Relaxed surfaces of ThLiSb2 (I4/mmm)

Miller indices refer to the conventional cell with roughly a = 4.3 Å, c = 21.5 Å. A slab's termination, or an adsorbate's site, needn't be the most stable one. Unless it was free, the lattice is the bulk crystal's, which may come from another functional.

A (103) slab (12 Li, 24 Sb and 12 Th atoms), relaxed in r2SCAN+rVV10:
48
Lattice="8.7852 0 0 -2.1963 12.4954 0 0 0 26.8169" pbc="T T F"
Sb -0.003 0.96 7.483
Li 2.199 6.62 8.733
Li 6.586 6.614 8.74
Th 2.193 10.452 8.841
Th 6.59 10.544 8.803
Sb 2.292 0.21 9.171
Sb 6.493 0.206 9.179
Sb -0.012 8.272 9.61
Sb 4.404 8.277 9.611
Sb 2.208 4.181 9.876
Sb 6.577 4.18 9.889
Li 0.001 5.569 10.649
Th 0.001 1.98 10.674
Li 4.392 5.589 10.662
Th 4.391 2.041 10.802
Sb 2.195 11.399 11.613
Sb 6.59 11.353 11.684
Th 2.196 8.099 12.141
Th 6.589 8.099 12.161
Li 2.19 4.507 12.576
Li 6.596 4.504 12.582
Sb 2.19 1.788 13.291
Sb 6.594 1.786 13.29
Sb 0 10.179 13.408
Sb 4.393 10.179 13.408
Sb 0.006 6.075 13.526
Sb 4.387 6.077 13.527
Li 0.007 3.356 14.241
Li 4.386 3.359 14.235
Th 2.196 12.259 14.656
Th 6.589 12.259 14.675
Sb 2.195 9.005 15.133
Sb 6.59 8.959 15.204
Th 6.591 5.822 16.015
Th 2.195 5.883 16.143
Li 2.196 2.294 16.168
Li 6.59 2.274 16.155
Sb -0.012 3.682 16.941
Sb 4.404 3.683 16.928
Sb 0.012 12.086 17.207
Sb 4.381 12.081 17.206
Sb -0.095 7.653 17.646
Sb 4.489 7.657 17.638
Th 2.195 9.814 18.014
Th 6.592 9.906 17.976
Li -0.002 1.243 18.084
Li 4.395 1.249 18.077
Sb 2.199 6.903 19.334

A (103) slab (6 Li, 12 Sb and 6 Th atoms), relaxed in r2SCAN+rVV10 with the first 10 atoms held:
24
Lattice="4.3926 0 0 -2.1963 12.4954 0 0 0 26.1775" pbc="T T F"
Th 0 1.977 10.903
Sb 2.196 11.337 11.542
Th 2.196 8.202 12.182
Li 2.196 4.51 12.475
Sb 2.196 1.858 13.414
Sb 0 6.005 13.403
Sb 0 10.179 13.408
Li 0 3.352 14.342
Th 2.196 12.156 14.635
Sb 2.196 9.021 15.275
Sb 0 0.92 7.661
Th 2.196 10.389 8.717
Li 2.196 6.53 8.773
Sb 2.196 0.066 9.425
Sb 0 8.224 9.606
Sb 2.196 4.054 9.835
Li 0 5.517 10.586
Th 2.196 5.92 16.059
Li 2.196 2.317 16.247
Sb 0 3.8 17.018
Sb 0 12.045 17.23
Sb 0 7.617 17.879
Li 0 1.257 18.043
Th 2.196 9.802 18.087

A (114) slab (8 Li, 16 Sb and 8 Th atoms), relaxed in r2SCAN+rVV10:
32
Lattice="6.2121 0 0 3.1061 12.3008 0 0 0 24.5666" pbc="T T F"
Sb 6.212 6.118 7.896
Sb 4.63 9.969 7.991
Sb 7.794 9.969 7.991
Li 1.404 3.781 8.27
Li 4.808 3.781 8.27
Th 3.106 0.23 8.415
Th 3.106 7.196 8.536
Sb 6.212 1.395 8.647
Sb 3.106 4.484 10.439
Th 3.106 11.129 10.721
Li 1.535 2.209 10.911
Li 4.677 2.209 10.911
Th 6.212 5.583 11.021
Sb 4.675 8.387 10.972
Sb 7.75 8.387 10.972
Sb 6.212 12.2 11.472
Sb 6.212 2.99 13.094
Th 6.212 9.607 13.546
Sb 4.675 6.803 13.595
Sb 7.75 6.803 13.595
Li 1.571 0.68 13.655
Li 4.641 0.68 13.655
Th 3.106 4.061 13.845
Sb 3.106 10.706 14.128
Sb 3.106 1.495 15.919
Th 3.106 7.994 16.031
Th 6.212 2.659 16.151
Li 4.808 11.409 16.296
Li 7.616 11.409 16.296
Sb 1.582 5.221 16.576
Sb 4.63 5.221 16.576
Sb 6.212 9.072 16.671

A (105) slab (16 Li, 32 Sb and 16 Th atoms), relaxed in r2SCAN+rVV10:
64
Lattice="8.7852 0 0 -2.1963 15.2746 0 0 0 27.8328" pbc="T T F"
Sb 6.59 0.105 7.762
Li 2.192 6.593 8.489
Li 6.592 6.696 8.54
Sb 2.194 3.825 8.936
Sb 2.121 13.853 8.909
Sb 6.66 13.855 8.908
Sb 6.588 4.026 9.116
Th 2.199 10.546 9.494
Th 6.584 10.526 9.505
Th -0.104 1.675 9.621
Th 4.493 1.674 9.619
Sb 0.017 8.118 9.747
Sb 4.375 8.111 9.744
Li 0.059 5.192 10.055
Li 4.331 5.191 10.053
Sb -0.007 12.315 10.699
Sb 4.401 12.341 10.668
Li 2.2 3.652 11.688
Li 6.584 3.668 11.792
Sb 2.201 0.843 11.855
Sb 6.584 0.862 11.945
Th 6.589 7.244 12.15
Th 2.196 7.291 12.192
Th 2.196 13.727 12.429
Th 6.589 13.725 12.438
Sb 2.223 10.519 12.5
Sb 6.564 10.508 12.515
Sb 0.018 4.92 12.983
Sb 4.373 4.924 12.98
Li 0.024 2.107 13.16
Li 4.369 2.111 13.199
Sb 4.413 8.933 13.94
Sb -0.021 8.984 13.892
Li 2.22 0.532 14.633
Li 6.565 0.536 14.673
Sb 4.375 12.997 14.85
Sb 0.019 12.994 14.852
Sb 2.17 7.398 15.333
Sb 6.614 7.409 15.317
Th 2.197 4.191 15.404
Th 6.589 4.192 15.395
Th 2.197 10.626 15.641
Th 6.589 10.673 15.683
Sb 0.005 1.781 15.888
Sb 4.388 1.8 15.978
Li 6.594 14.249 16.041
Li 2.193 14.265 16.144
Sb 4.4 5.603 17.133
Sb -0.008 5.576 17.165
Li 0.062 12.726 17.78
Li 4.333 12.725 17.778
Sb 0.018 9.806 18.088
Sb 4.376 9.799 18.086
Th 2.096 0.968 18.214
Th 6.693 0.967 18.212
Th 2.193 7.371 18.338
Th 6.594 7.391 18.327
Sb 6.59 13.891 18.716
Sb 2.272 4.064 18.924
Sb 6.518 4.062 18.925
Sb 2.198 14.092 18.897
Li 6.586 11.221 19.293
Li 2.201 11.324 19.344
Sb -0.001 2.538 20.071

A (001) slab (2 Li, 4 Sb and 2 Th atoms), relaxed in r2SCAN+rVV10:
8
Lattice="4.3926 0 0 0 4.3926 0 0 0 26.237" pbc="T T F"
Li 0 2.196 7.927
Sb 2.196 2.196 9.515
Th 0 0 10.76
Sb 2.196 0 13.118
Sb 0 2.196 13.118
Th 0 0 15.477
Sb 2.196 2.196 16.722
Li 0 2.196 18.31
